Relaxed structures: R-3c Al2O3(0001) on P-3m1 MgI2(0001)

3 cells of Al2O3(0001) on 4 of MgI2(0001), with [01-10] along [11-20]; the film is strained by +1.0% and +1.0% in the plane and −0.4% along its normal. The learned potential PET-MAD placed the film on the substrate, for up to three pairs of terminations. DFT then relaxed up to 6 Å on each side of the interface, with the rest of the substrate held and the rest of the film rigid, and the same atoms of each slab alone.

The interface (48 Al, 24 I, 12 Mg and 72 O atoms), relaxed in r2SCAN+rVV10:
156
Lattice="8.3107 0 0 -4.1553 7.1972 0 0 0 50.4" pbc="T T F"
I 2.075 1.196 7.473
I 6.23 1.196 7.473
I -0.003 4.794 7.473
I 4.152 4.794 7.473
Mg 2.073 3.593 9.127
Mg 6.228 3.593 9.127
Mg -0.005 7.192 9.127
Mg 4.15 7.192 9.127
I -0.005 2.395 10.788
I 4.151 2.395 10.788
I -2.082 5.993 10.788
I 2.073 5.993 10.788
I 2.078 1.2 14.308
I 6.233 1.2 14.308
I 0 4.798 14.308
I 4.155 4.798 14.308
Mg 0 0 15.974
Mg 4.155 0 15.974
Mg -2.078 3.599 15.974
Mg 2.078 3.599 15.974
I 0 2.399 17.639
I 4.155 2.399 17.639
I -2.078 5.998 17.639
I 2.078 5.998 17.639
I 2.092 1.136 21.086
I 6.251 1.094 21.174
I 0.023 4.743 21.163
I 4.173 4.736 21.159
Mg 2.097 3.479 22.799
Mg 6.251 3.513 22.823
Mg -4.079 7.146 22.818
Mg -0.045 7.158 22.817
I 0.029 2.321 24.466
I 4.157 2.321 24.473
I -2.058 5.939 24.483
I 2.103 5.887 24.495
Al 2.213 5.482 27.374
Al 2.217 0.67 27.622
O -0.493 2.19 27.729
O 4.886 2.261 27.721
O 2.254 2.365 27.689
Al 6.373 3.074 27.704
O 3.643 4.601 27.698
O 0.747 4.669 27.703
O -1.899 4.769 27.707
O -0.486 6.991 27.689
O -3.428 7.059 27.693
O 2.259 7.152 27.725
Al 4.99 0.664 28.571
Al 0.841 3.082 28.565
Al 4.973 5.475 28.561
Al 7.757 0.663 28.843
Al 3.59 3.079 28.831
Al -0.542 5.478 28.832
O 3.684 1.413 29.831
O 6.276 1.431 29.837
O 0.843 1.577 29.834
O -0.471 3.814 29.828
O 2.115 3.81 29.846
O 4.997 3.976 29.825
O -2.033 6.23 29.827
O 3.709 6.212 29.85
O 0.827 6.391 29.85
Al 2.217 0.673 30.716
Al 6.372 3.073 30.726
Al 2.216 5.472 30.693
Al 4.985 0.668 31.17
Al 0.838 3.072 31.169
Al 4.983 5.477 31.167
O 2.216 2.142 32.009
O -0.667 2.339 32.008
O 5.101 2.338 32.008
O -1.939 4.542 32.009
O 0.945 4.737 32.008
O 3.489 4.738 32.008
O 2.216 6.941 32.009
O -3.21 7.136 32.008
O -0.667 7.137 32.008
Al 7.758 0.674 32.836
Al 3.602 3.073 32.836
Al -0.553 5.472 32.836
Al 2.217 0.674 33.33
Al 6.373 3.073 33.33
Al 2.217 5.472 33.33
O 0.718 1.409 34.157
O 6.485 1.407 34.158
O 3.603 1.604 34.157
O 2.33 3.806 34.158
O 4.874 3.808 34.157
O -0.552 4.003 34.157
O -1.825 6.205 34.158
O 0.718 6.207 34.157
O 3.603 6.402 34.157
Al 4.987 0.673 34.987
Al 0.832 3.072 34.987
Al 4.987 5.471 34.987
Al 7.758 0.674 35.48
Al 3.602 3.073 35.48
Al -0.553 5.472 35.48
O 4.987 2.142 36.309
O -0.44 2.338 36.308
O 2.103 2.339 36.308
O 0.831 4.542 36.309
O -2.052 4.738 36.308
O 3.715 4.737 36.308
O -3.324 6.941 36.309
O -0.44 7.136 36.308
O 2.104 7.137 36.308
Al 2.217 0.674 37.136
Al 6.372 3.073 37.136
Al 2.217 5.472 37.136
Al 4.987 0.674 37.63
Al 0.832 3.073 37.63
Al 4.987 5.472 37.63
O 0.945 1.407 38.458
O 3.489 1.409 38.457
O 6.373 1.604 38.457
O -0.667 3.808 38.457
O 5.1 3.806 38.458
O 2.218 4.003 38.457
O 0.945 6.205 38.458
O 3.489 6.207 38.457
O -1.937 6.402 38.457
Al 7.758 0.673 39.295
Al 3.602 3.072 39.295
Al -0.553 5.472 39.295
Al 2.217 0.674 39.756
Al 6.373 3.073 39.756
Al 2.217 5.472 39.756
O -0.558 2.165 40.628
O 2.314 2.323 40.628
O 4.896 2.332 40.628
O 3.598 4.564 40.628
O -1.842 4.722 40.628
O 0.741 4.731 40.628
O -0.558 6.964 40.628
O -3.414 7.13 40.628
O 2.314 7.121 40.628
Al 4.987 0.674 41.625
Al 0.832 3.073 41.625
Al 4.987 5.472 41.625
Al 7.757 0.674 41.896
Al 3.602 3.074 41.896
Al -0.553 5.473 41.896
O 6.331 1.385 42.76
O 3.697 1.483 42.759
O 0.775 1.554 42.759
O 2.176 3.785 42.76
O -0.458 3.882 42.759
O 4.93 3.953 42.759
O -1.98 6.184 42.76
O 3.698 6.281 42.759
O 0.775 6.352 42.759
Al 2.216 0.674 42.931
Al 6.371 3.073 42.931
Al 2.216 5.473 42.931

The strained slab of R-3c Al2O3(0001) alone (48 Al and 72 O atoms), relaxed in r2SCAN+rVV10:
120
Lattice="8.3107 0 0 -4.1553 7.1972 0 0 0 28.8" pbc="T T F"
Al 2.222 0.659 6.748
Al 6.377 3.058 6.748
Al 2.222 5.457 6.748
O -0.491 2.178 6.87
O 4.894 2.248 6.87
O 2.262 2.349 6.87
O 0.738 4.646 6.871
O 3.665 4.577 6.871
O -1.894 4.748 6.871
O -3.417 7.046 6.871
O -0.49 6.976 6.871
O 2.261 7.147 6.871
Al 4.992 0.659 7.73
Al 0.836 3.058 7.73
Al 4.992 5.457 7.73
Al 7.762 0.658 8
Al 3.607 3.058 8
Al -0.548 5.457 8
O 3.698 1.399 9.004
O 6.28 1.408 9.004
O 0.842 1.567 9.004
O -0.457 3.798 9.004
O 2.124 3.807 9.003
O 4.997 3.966 9.004
O -2.031 6.206 9.004
O 3.698 6.197 9.004
O 0.842 6.366 9.004
Al 2.221 0.658 9.879
Al 6.377 3.058 9.879
Al 2.221 5.457 9.879
Al 4.992 0.659 10.334
Al 0.837 3.058 10.334
Al 4.992 5.457 10.334
O 2.221 2.127 11.175
O -0.662 2.324 11.174
O 5.105 2.323 11.175
O -1.934 4.527 11.175
O 0.95 4.722 11.175
O 3.493 4.723 11.174
O 2.221 6.926 11.175
O -3.205 7.121 11.175
O -0.662 7.122 11.174
Al 7.762 0.659 12.002
Al 3.607 3.058 12.002
Al -0.548 5.457 12.002
Al 2.222 0.658 12.497
Al 6.377 3.058 12.497
Al 2.222 5.457 12.497
O 0.723 1.394 13.324
O 6.49 1.392 13.325
O 3.608 1.589 13.324
O 2.334 3.791 13.325
O 4.878 3.793 13.324
O -0.548 3.988 13.324
O -1.821 6.19 13.325
O 0.723 6.192 13.324
O 3.608 6.387 13.324
Al 4.992 0.658 14.153
Al 0.837 3.057 14.153
Al 4.992 5.456 14.153
Al 7.762 0.658 14.647
Al 3.607 3.058 14.647
Al -0.548 5.457 14.647
O 4.991 2.127 15.476
O -0.435 2.323 15.475
O 2.108 2.324 15.475
O 0.836 4.527 15.476
O -2.047 4.723 15.475
O 3.72 4.722 15.475
O -3.319 6.926 15.476
O -0.435 7.121 15.475
O 2.108 7.122 15.475
Al 2.222 0.659 16.302
Al 6.377 3.058 16.302
Al 2.222 5.457 16.302
Al 4.992 0.658 16.797
Al 0.837 3.058 16.797
Al 4.992 5.457 16.797
O 0.949 1.392 17.625
O 3.493 1.394 17.624
O 6.378 1.589 17.624
O -0.662 3.793 17.624
O 5.105 3.791 17.625
O 2.223 3.988 17.624
O 0.949 6.19 17.625
O 3.493 6.192 17.624
O -1.933 6.387 17.624
Al 7.762 0.658 18.462
Al 3.607 3.057 18.462
Al -0.548 5.456 18.462
Al 2.222 0.659 18.922
Al 6.378 3.058 18.922
Al 2.222 5.457 18.922
O -0.553 2.15 19.795
O 2.318 2.308 19.795
O 4.901 2.317 19.795
O 3.603 4.549 19.795
O -1.837 4.707 19.795
O 0.746 4.716 19.795
O -0.553 6.948 19.795
O -3.409 7.115 19.795
O 2.318 7.106 19.795
Al 4.992 0.659 20.792
Al 0.837 3.058 20.792
Al 4.992 5.457 20.792
Al 7.762 0.659 21.063
Al 3.607 3.058 21.063
Al -0.548 5.458 21.063
O 6.336 1.37 21.927
O 0.78 1.539 21.926
O 3.702 1.468 21.926
O 2.18 3.769 21.927
O -0.453 3.867 21.926
O 4.935 3.938 21.926
O -1.975 6.168 21.927
O 0.78 6.337 21.926
O 3.702 6.266 21.926
Al 2.22 0.659 22.098
Al 6.376 3.058 22.098
Al 2.221 5.457 22.098
